Relaxed structures: amorphous Sb17Ge9Se74

A learned potential made each cell by melting and quenching, and DFT then relaxed it at 0 K.

A cell of the glass, with its volume free (Ge9Sb16Se72), relaxed in r2SCAN+rVV10:
97
Lattice="14.3066 0 0 0 14.3066 0 0 0 14.3066" pbc="T T T"
Se 8.998 12.34 0.205
Sb 8.713 7.417 0.258
Ge 11.355 12.107 0.324
Sb 13.471 3.635 0.495
Ge 5.352 9.161 0.612
Ge 14.229 14.247 0.681
Se 1.559 4.576 0.912
Se 5.778 11.496 0.857
Se 9.921 4.052 1.01
Se 5.476 4.683 1.053
Ge 3.486 14.098 1.075
Se 12.016 14.092 1.51
Se 11.782 10.2 1.678
Se 5.428 0.817 1.949
Se 3.688 11.872 1.909
Se 8.47 2.568 2.07
Sb 0.001 10.564 2.093
Se 1.592 0.523 2.314
Se 5.611 8.08 2.684
Se 12.994 2.609 2.826
Se 13.424 6.755 2.863
Sb 3.202 7.135 2.961
Se 8.402 9.978 3.03
Se 9.185 13.817 3.052
Se 11.089 7.006 3.183
Sb 6.343 3.971 3.389
Se 7.931 5.991 3.989
Sb 7.348 12.159 4.14
Se 14.198 12.158 4.138
Sb 0.87 3.16 4.212
Se 2.327 9.22 4.394
Sb 10.222 4.87 4.542
Se 4.068 5.364 4.599
Sb 11.656 12.008 4.726
Se 9.634 0.877 4.881
Se 0.138 6.73 4.974
Sb 8.843 9.054 5.413
Se 11.577 9.18 5.356
Se 4.483 11.919 5.374
Se 4.602 14.213 5.531
Se 11.737 0.304 5.714
Se 6.895 0.278 5.918
Se 0.66 1.165 5.921
Se 13.786 4.638 5.85
Se 5.739 8.908 6.11
Se 8.646 11.521 6.291
Se 2.494 8.911 6.746
Se 10.699 6.162 6.783
Sb 5.677 6.462 6.979
Se 8.062 3.597 7.119
Se 11.857 10.795 7.116
Se 0.223 9.748 7.186
Se 3.662 2.61 7.542
Sb 4.61 10.669 7.901
Sb 1.112 2.698 8.009
Se 3.322 6.18 8.132
Se 2.777 12.603 8.286
Ge 9.709 4.752 8.398
Se 13.342 13.137 8.44
Sb 7.017 1.653 8.602
Ge 0.761 11.484 8.742
Se 9.208 0.298 8.87
Se 6.868 11.664 8.947
Se 4.149 4.234 9.183
Se 8.286 8.166 9.362
Se 6.103 7.331 9.468
Se 11.302 3.435 9.629
Se 1.616 0.946 9.865
Se 12.636 7.285 9.943
Se 9.326 6.258 10.234
Se 0.644 6.961 10.188
Se 4.091 9.342 10.231
Se 13.793 0.118 10.376
Ge 9.663 1.951 10.517
Se 7.577 3 10.843
Se 0.701 10.572 10.953
Se 10.205 11.817 11.08
Se 2.958 11.052 11.33
Se 6.325 11.66 11.265
Se 0.827 4.907 11.361
Se 6.816 13.891 11.849
Sb 11.93 6.57 12.373
Se 12.194 11.973 12.388
Ge 9.1 13.458 12.381
Se 10.439 1.112 12.588
Se 10.331 8.544 12.849
Se 3.341 7.119 12.944
Se 3.424 0.001 13.013
Se 3.739 2.32 13.097
Se 6.783 8.501 13.175
Se 14.255 1.615 13.315
Ge 1.239 6.095 13.405
Se 8.865 5.028 13.452
Se 13.867 7.717 13.771
Se 0.463 12.087 14.195
Sb 6.149 2.384 14.254
Se 3.043 9.065 14.256

A cell of the glass, with its volume free (Ge9Sb18Se76), relaxed in r2SCAN+rVV10:
103
Lattice="14.6555 0 0 0 14.6555 0 0 0 14.6555" pbc="T T T"
Se 1.678 2.457 0.242
Se 5.574 1.552 0.321
Sb 7.683 12.488 0.402
Se 9.878 3.044 0.479
Ge 4.882 10.661 0.545
Se 10.793 14.142 0.507
Se 1.983 6.568 0.585
Se 8.181 6.738 0.712
Sb 11.428 10.03 0.685
Ge 3.649 2.135 1.538
Se 5.001 8.519 1.632
Sb 14.303 6.426 1.726
Ge 9.895 1.159 1.895
Se 5.475 12.439 1.93
Se 8.844 10.716 2.039
Se 7.687 4.877 2.053
Ge 2.794 7.967 2.289
Se 7.776 0.311 2.587
Se 14.172 3.992 2.73
Se 1.402 9.857 2.652
Se 4.133 3.965 2.941
Se 11.739 8.695 3.059
Se 2.925 0.6 3.215
Sb 10.215 12.378 3.542
Se 10.875 5.35 3.582
Se 12.427 10.89 3.598
Se 11.023 1.795 3.892
Se 6.583 5.987 3.896
Se 7.891 7.896 4.09
Se 7.399 1.983 4.253
Se 2.684 6.651 4.31
Sb 2.455 2.754 4.627
Se 12.998 4.803 4.603
Se 2.63 10.373 4.606
Sb 1.021 12.989 5.159
Sb 10.143 7.227 5.26
Se 14.563 0.723 5.43
Se 8.774 11.286 5.391
Se 9.344 1.224 5.454
Ge 2.15 8.382 5.847
Se 14.429 8.845 6.168
Se 3.395 13.334 6.237
Se 11.406 13.891 6.204
Se 4.134 2.152 6.56
Sb 7.242 4.053 6.628
Se 13.081 7.016 6.908
Se 5.736 8.995 6.917
Ge 9.722 12.556 7.147
Se 9.23 5.616 7.232
Se 1.586 5.138 7.27
Se 14.538 12.024 7.277
Se 5.403 5.736 7.41
Ge 3.663 4.131 7.729
Se 6.263 11.138 7.664
Sb 13.725 14.533 7.709
Se 3.506 8.795 7.783
Se 12.857 2.493 8.048
Se 8.087 13.915 8.198
Se 9.971 8.889 8.341
Ge 2.886 13.589 8.532
Se 10.683 2.378 8.68
Se 7.318 2.698 8.905
Se 11.927 7.69 8.86
Se 10.618 11.14 8.883
Se 1.251 0.57 9.044
Se 0.784 8.704 9.388
Se 4.887 14.426 9.533
Sb 2.014 6.425 9.644
Se 2.548 11.674 9.85
Se 6.565 10.791 10.003
Se 3.741 3.664 10.099
Sb 8.236 4.743 10.221
Sb 8.561 12.772 10.537
Se 11.286 14.028 10.558
Se 10.597 3.56 10.749
Se 14.644 5.224 10.711
Se 5.781 7.118 10.698
Se 13.173 10.452 10.753
Sb 1.366 3.061 11.094
Sb 4.64 12.448 11.256
Se 7.927 7.783 11.61
Se 1.681 8.761 11.608
Sb 12.069 12.221 12.15
Se 14.154 0.501 12.339
Se 7.121 14.325 12.338
Sb 5.127 1.52 12.416
Sb 13.774 8.452 12.41
Se 2.991 14.525 12.442
Se 7.389 4.039 12.609
Se 4.812 7.078 12.89
Se 9.91 11.201 13.003
Sb 10.459 1.341 13.172
Se 2.765 3.755 13.243
Ge 7.059 6.298 13.305
Se 12.939 2.15 13.499
Se 10.708 8.221 13.473
Se 14.095 13.189 13.562
Se 6.716 10.449 13.693
Se 13.459 5.663 14.045
Se 2.826 11.194 14.019
Se 11.143 6.034 14.365
Se 2.576 13.476 14.529
Se 14.062 9.814 14.572

A cell of the glass, with its volume free (Ge9Sb16Se72), relaxed in r2SCAN+rVV10:
97
Lattice="14.4882 0 0 0 14.4882 0 0 0 14.4882" pbc="T T T"
Ge 13.052 6.929 0.088
Se 8.827 9.893 0.051
Se 10.68 6.852 0.151
Sb 11.799 10.579 0.24
Se 6.396 0.504 0.376
Ge 3.24 9.295 0.41
Se 1.779 11.155 0.538
Se 10.396 3.504 0.735
Se 13.22 12.714 0.733
Se 10.959 1.148 0.973
Se 14.062 4.974 0.989
Se 4.201 14.185 1.017
Se 13.724 8.94 1.138
Se 5.344 10.089 1.178
Se 2.497 7.376 1.598
Se 1.192 14.305 2.34
Se 7.164 0.971 2.514
Ge 10.309 7.396 2.478
Se 8.035 7.996 2.608
Sb 6.574 3.5 2.863
Se 2.457 3.962 2.86
Se 7.367 11.894 2.926
Se 13.016 12.269 3.051
Se 10.321 0.676 3.198
Se 14.255 1.457 3.238
Se 4.204 2.519 3.387
Se 11.724 9.087 3.477
Se 1.719 8.149 3.677
Se 5.104 6.64 3.779
Se 10.434 5.484 3.87
Ge 12.479 14.428 3.875
Se 3.94 10.643 3.957
Se 2.717 14.048 4.202
Sb 13.032 5.491 4.345
Se 9.408 11.804 4.529
Se 5.695 12.215 4.452
Se 1.706 4.856 4.949
Sb 7.454 6.865 4.89
Se 7.843 3.108 5.127
Se 12.436 3.111 5.249
Se 10.235 9.578 5.236
Sb 3.939 8.355 5.304
Se 6.796 9.151 5.997
Se 1.474 13.405 5.977
Se 12.332 13.594 6.099
Se 1.423 2.847 6.16
Se 1.553 10.981 6.389
Se 8.449 12.454 6.44
Se 13.207 6.77 6.605
Se 5.073 0.566 6.894
Ge 6.331 2.567 6.883
Se 10.647 0.378 7.102
Se 4.936 4.485 7.183
Sb 10.619 6.857 7.209
Sb 12.77 3.674 7.775
Ge 2.87 3.578 7.873
Se 10.3 4.412 7.884
Se 14.407 11.183 8.025
Sb 7.083 8.972 8.614
Se 12.026 1.369 8.733
Se 7.815 6.47 8.743
Se 4.598 12.014 8.711
Se 7.675 2.235 8.811
Se 1.75 5.404 8.924
Se 9.994 9.83 9.005
Se 4.42 8.162 9.161
Se 6.873 12.533 9.268
Sb 5.809 0.477 9.425
Se 2.709 1.769 9.423
Se 11.233 7.91 9.585
Se 0.98 12.391 9.759
Se 9.986 13.25 10.154
Sb 4.176 10.146 10.647
Se 3.294 5.4 10.708
Sb 8.867 6.738 11.186
Se 1.626 10.749 11.266
Ge 2.784 3.158 11.35
Se 10.76 4.957 11.499
Se 6.661 10.586 11.675
Sb 9.694 11.129 11.775
Ge 9.885 0.049 12.136
Se 6.744 5.363 12.063
Se 12.249 10.476 12.203
Se 8.259 1.83 12.264
Se 11.828 1.44 12.402
Se 0.661 3.132 12.445
Se 14.056 6.938 12.412
Se 3.641 8.302 12.788
Se 4.435 2.501 12.893
Ge 10.183 3.115 12.875
Se 1.538 14.255 12.872
Sb 3.353 12.52 13.512
Sb 1.332 5.449 13.577
Sb 6.618 8.987 13.75
Se 9.404 12.89 13.758
Se 6.976 6.322 14.157
Sb 2.485 1.595 14.462

A cell of the glass, with its volume free (Ge9Sb18Se76), relaxed in r2SCAN+rVV10:
103
Lattice="14.6629 0 0 0 14.6629 0 0 0 14.6629" pbc="T T T"
Se 9.616 9.785 0.206
Se 11.49 1.138 0.266
Sb 13.385 7.299 0.335
Se 5.281 1.213 0.384
Sb 9.504 12.369 0.506
Se 2.62 6.138 0.681
Se 12.852 12.01 0.823
Sb 7.079 3.002 1.046
Se 2.172 13.293 1.079
Se 13.587 0.784 1.288
Se 2.726 9.703 1.35
Se 10.364 2.417 1.944
Se 6.072 7.775 1.925
Se 11.398 6.838 1.983
Ge 3.713 7.683 2.079
Se 13.732 4.113 2.176
Ge 10.691 9.1 2.154
Se 12.898 10.173 2.264
Se 8.385 1.225 2.44
Se 5.125 3.959 2.593
Se 3.906 12.807 2.647
Se 13.284 13.572 2.631
Se 8.647 5.154 2.973
Se 7.775 11.061 3.099
Ge 6.394 5.838 3.278
Se 14.362 6 3.406
Se 4.631 0.027 3.818
Se 9.152 9.276 3.986
Se 1.877 5.357 4.287
Se 10.29 13.151 4.31
Se 3.148 7.31 4.387
Se 1.302 2.17 4.77
Se 7.97 12.662 4.753
Se 14.556 8.704 4.879
Sb 0.997 11.12 5.017
Se 10.453 0.639 5.096
Se 12.133 3.443 5.072
Se 14.421 0.468 5.277
Se 6.279 2.367 5.463
Sb 8.666 4.998 5.597
Se 6.408 6.345 5.605
Se 10.269 7.003 5.805
Se 13.372 12.074 5.973
Se 3.848 14.22 6.01
Sb 12.406 9.639 6.069
Sb 12.506 5.689 6.322
Se 4.438 3.502 6.403
Ge 2.88 1.675 6.507
Sb 5.11 9.674 6.723
Sb 13.23 2.068 7.038
Se 7.733 9.473 7.154
Se 2.188 10.804 7.236
Se 7.661 1.971 7.346
Se 11.186 0.484 7.375
Se 0.572 5.314 7.845
Sb 1.335 7.911 7.757
Se 5.11 11.825 8.176
Se 13.479 8.944 8.407
Se 11.654 4.438 8.525
Se 4.405 7.843 8.481
Se 8.705 13.193 8.544
Se 6.987 0.197 8.709
Se 10.474 10.581 8.707
Ge 7.354 11.234 8.652
Se 2.053 1.685 8.767
Se 1.464 13.995 8.79
Sb 14.316 11.511 8.862
Se 10.048 7.16 9.54
Se 7.186 5.173 9.641
Se 11.876 12.157 9.718
Se 3.353 4.649 9.795
Sb 13.554 5.721 9.827
Se 11.763 1.08 10.446
Se 1.301 8.014 10.41
Sb 3.503 9.453 10.401
Ge 5.426 4.197 10.871
Se 7.188 10.347 10.855
Sb 9.394 2.155 11.005
Sb 9.623 9.223 11.029
Se 5.476 1.838 11.223
Se 14.407 3.741 11.226
Ge 8.882 5.895 11.182
Ge 1.474 13.574 11.162
Se 0.743 11.325 11.338
Se 12.212 9.38 11.939
Sb 1.942 4.89 12.035
Se 12.619 14.285 12.127
Se 3.651 13.758 12.179
Se 10.163 4.252 12.311
Sb 7.708 13.454 12.278
Se 0.143 0.403 12.483
Se 12.218 7.172 12.647
Se 4.435 8.432 12.641
Se 10.039 12.349 12.553
Se 8.437 7.537 12.799
Se 8.739 1.079 13.234
Se 5.342 4.872 13.164
Ge 4.564 2.587 13.304
Se 2.23 2.664 13.38
Sb 2.156 8.267 13.88
Se 3.19 12.221 13.914
Se 13.866 4.77 14.531
Se 6.949 12.551 14.559

A cell of the glass, with its volume free (Ge9Sb16Se72), relaxed in r2SCAN+rVV10:
97
Lattice="14.4828 0 0 0 14.4828 0 0 0 14.4828" pbc="T T T"
Se 5.588 2.57 0.021
Se 12.471 2.312 0.151
Sb 5.641 5.177 0.331
Se 5.027 13.784 0.323
Se 11.262 13.039 0.433
Se 8.068 11.162 0.635
Sb 5.457 11.25 0.724
Se 2.077 2.856 0.866
Sb 8.778 13.664 0.931
Ge 1.077 0.709 1.087
Sb 1.113 7.68 1.454
Se 10.97 9.827 1.779
Se 13.388 1.141 1.946
Se 6.641 7.983 2.248
Se 3.776 5.37 2.334
Se 2.903 9.254 2.509
Ge 4.108 13.999 2.515
Se 1.79 13.548 2.682
Se 9.471 3.677 2.751
Se 7.117 3.655 3.026
Ge 4.423 7.509 3.016
Sb 13.251 10.326 3.04
Se 4.391 1.679 3.393
Se 13.873 7.825 3.376
Sb 6.925 0.974 3.453
Se 10.057 7.082 3.716
Se 9.181 13.042 3.673
Se 11.396 13.798 3.703
Se 5.521 12.638 3.784
Ge 10.137 9.472 3.951
Se 13.076 4.57 4.404
Se 10.144 2.31 4.541
Ge 6.98 8.228 4.576
Se 0.794 4.042 4.866
Se 8.112 10.271 4.932
Se 8.472 6.481 5.35
Se 11.891 10.262 5.323
Se 1.238 11.069 5.284
Se 4.804 7.828 5.393
Se 14.141 12.797 5.766
Se 11.594 0.069 5.966
Se 6.998 0.757 6.147
Se 1.618 5.96 6.075
Se 3.523 2.696 6.542
Se 9.834 3.579 6.53
Sb 4.676 13.812 6.463
Se 1.007 0.064 6.632
Sb 6.093 3.303 6.616
Ge 12.022 4.545 6.591
Se 0.603 9.213 6.562
Se 5.604 11.385 6.92
Se 12.007 6.88 7.144
Sb 10.166 12.721 7.214
Ge 2.921 4.694 7.664
Sb 9.674 7.911 7.706
Se 13.453 3.413 8.05
Se 5.057 5.78 8.084
Se 2.067 9.284 8.417
Se 0.24 0.482 8.748
Se 12.006 11.879 8.824
Se 9.435 0.089 8.894
Se 8.355 6.074 8.872
Se 6.706 2.592 9.032
Se 3.053 12.593 8.971
Se 4.619 14.44 9.074
Sb 14.251 5.601 9.266
Se 8.451 10.475 9.32
Sb 5.977 11.378 9.478
Se 5.001 8.892 9.74
Se 2.013 4.384 9.83
Se 5.437 4.4 9.998
Se 1.184 13.222 10.163
Se 11.209 8.161 10.317
Se 0.822 9.895 10.295
Se 11.116 4.131 10.575
Sb 10.599 13.091 10.666
Sb 9.554 6.138 11.243
Se 0.952 7.748 11.402
Se 12.577 0.056 11.512
Se 13.108 4.831 11.548
Sb 8.563 10.683 11.949
Ge 5.361 8.954 12.065
Se 10.99 9.667 12.108
Se 4.569 2.334 12.408
Se 7.721 4.403 12.395
Se 4.869 11.191 12.638
Se 7.586 8.32 12.661
Sb 1.918 2.37 12.831
Se 3.964 5.536 12.841
Se 9.096 0.789 12.94
Se 13.737 7.935 12.978
Se 1.297 14.363 13.389
Ge 11.343 0.48 13.494
Se 3.881 7.814 13.54
Se 9.572 4.019 13.794
Se 10.2 6.238 14.023
Se 0.121 9.6 14.468

A cell of the glass, with its volume free (Ge9Sb18Se76), relaxed in r2SCAN+rVV10:
103
Lattice="14.635 0 0 0 14.635 0 0 0 14.635" pbc="T T T"
Se 1.918 7.459 0.242
Sb 12.261 7.66 0.242
Se 1.726 4.027 0.271
Se 10.457 11.021 0.488
Se 2.033 10.654 1.136
Se 14.067 13.453 1.107
Se 13.62 3.449 1.4
Se 7.427 12.749 1.553
Se 5.071 5.317 1.677
Se 7.355 7.934 1.655
Sb 3.742 14.044 1.71
Se 11.194 2.989 1.821
Se 5.845 3.129 1.957
Se 6.237 0.011 2.285
Se 1.174 6.737 2.39
Se 11.155 6.768 2.407
Se 3.083 1.78 2.656
Sb 9.62 8.928 2.657
Se 10.253 14.175 2.856
Se 14.301 8.244 3.33
Sb 8.417 4.424 3.36
Sb 1.101 11.841 3.385
Se 14.587 3.272 3.521
Se 7.71 11.409 3.479
Se 1.01 1.199 3.773
Ge 6.717 7.749 3.906
Se 3.512 12.671 3.942
Se 11.758 10.834 4.049
Se 4.678 8.948 4.102
Ge 9.893 12.25 4.226
Se 12.235 14.384 4.169
Se 7.911 2.182 4.587
Se 6.321 5.511 4.589
Se 1.031 9.584 4.716
Se 8.616 8.624 5.05
Se 10.289 4.893 5.212
Se 12.123 1.757 5.356
Se 2.885 6.207 5.882
Se 14.616 12.922 5.878
Se 4.224 2.941 6.175
Ge 9.204 3.112 6.304
Ge 4.15 8.174 6.291
Sb 3.641 0.454 6.469
Se 9.323 12.408 6.515
Sb 13.05 10.85 6.716
Se 6.194 14.576 6.764
Sb 13.324 4.637 7.159
Se 10.691 1.513 7.252
Se 6.123 7.579 7.447
Se 2.902 9.891 7.391
Se 0.975 3.498 7.501
Se 14.084 7.1 7.524
Se 10.203 7.189 7.602
Se 11.345 12.615 7.681
Se 6.411 11.06 7.787
Se 7.833 4.275 7.915
Ge 2.351 5.386 8.054
Sb 0.947 13.183 8.326
Sb 5.429 2.847 8.515
Se 13.799 0.464 8.553
Ge 6.177 13.214 8.708
Se 9.48 9.109 8.758
Se 3.307 0.917 9.105
Se 14.357 11.127 9.133
Se 0.917 6.818 9.305
Se 4.13 4.875 9.548
Sb 6.033 9.176 9.519
Se 11.579 9.893 9.474
Se 12.284 4.301 9.554
Se 3.42 9.286 9.597
Ge 11.039 6.321 9.68
Se 8.11 14.154 9.744
Se 4.205 13.57 10.032
Sb 9.012 3.384 10.225
Se 12.233 8.025 10.853
Sb 13.338 0.663 11.083
Se 9.197 5.808 11.088
Se 6.707 2.889 11.308
Se 10.373 12.639 11.507
Se 14.555 2.908 11.832
Se 0.754 13.905 11.826
Se 6.553 11.208 11.854
Se 3.529 2.026 12.232
Se 2.736 11.347 12.233
Sb 7.949 13.415 12.239
Se 4.189 8.409 12.582
Se 5.918 6.837 12.903
Se 13.483 10.657 12.921
Se 10.253 2.169 12.971
Ge 11.675 12.174 13.422
Se 12.166 5.441 13.493
Se 1.007 5.791 13.494
Sb 1.318 1.704 13.607
Se 4.973 0.885 13.651
Sb 4.747 10.722 13.759
Se 4.622 5.107 13.92
Se 10.188 9.035 13.867
Sb 0.803 12.001 13.928
Sb 6.784 3.007 14.016
Se 12.529 14.29 14.224
Se 8.734 1.271 14.522
Ge 10.507 4.079 14.459
Se 8.379 5.099 14.52
